Computed properties of Ba2LaO3F (P4/nmm)

Ba2LaO3F was built from Ba2YO3F (P4/nmm; itself a constructed crystal) by replacing Y by La.

The geometry is from HSE06 (420 eV cutoff) under symmetry constraints. Values from r2SCAN, the machine-learned potential SevenNet-l3i5 and r2SCAN+D3(BJ) follow a separate relaxation.

Computing times, on virtual CPUs of a shared AMD EPYC server
Method | k-points | One run
HSE06 | 6×6×2 | 42 s on 4 CPUs
r2SCAN | 6×6×2 | 56 s on 1 CPU
r2SCAN+D3(BJ) | 6×6×2 | 31 s on 1 CPU
HSEsol | 5×5×2 | 57 s on 2 CPUs
SevenNet-l3i5 | n/a | under 1 s on 1 CPU
One run is the wall time to compute the 14-atom cell from scratch, at fixed geometry with those k-points, plus any analysis of its bands, orbitals and charges, which differs between methods. Semilocal runs correct the energies, forces and stresses of HSEsol for a coarse k-mesh, and a single run's time leaves them out.

A machine-learned potential finds that this structure, once disturbed, distorts and gains at least 29 meV per atom.

The crystal is tetragonal (P4/nmm). Its primitive cell in extended XYZ format, in Å:
14
Lattice="4.5757 0 0 0 4.5757 0 0 0 13.8677" pbc="T T T"
O 2.288 0 12.867
O 0 2.288 1.001
O 0 0 3.76
O 2.288 2.288 10.108
O 2.288 2.288 3.76
O 0 0 10.108
F 2.288 0 7.838
F 0 2.288 6.03
La 2.288 0 10.516
La 0 2.288 3.352
Ba 2.288 0 1.371
Ba 0 2.288 12.497
Ba 2.288 0 5.275
Ba 0 2.288 8.593

La has 1 F at 2.68 and 5 O at 2.32 to 2.35 Å.

Property | HSE06 | r2SCAN | SevenNet-l3i5 | r2SCAN+D3(BJ)
Band gap (eV) | 3.92 | 2.94 | n/a | 2.91
Formation energy (eV/atom) | −3.133 | −3.305 | −3.074 | −3.344
Volume per atom (Å³) | 20.74 | 20.71 | 21.41 | 20.47
Harmonic-mean electron mass (m_e) | n/a | 0.764 | n/a | n/a
Highest TO phonon at Γ (cm⁻¹) | n/a | n/a | 517 | n/a

In HSE06 the gap is direct.

At 0 K, PBEsol in a DFT program finds it unstable, with imaginary vibration at the zone centre (down to 112i cm⁻¹).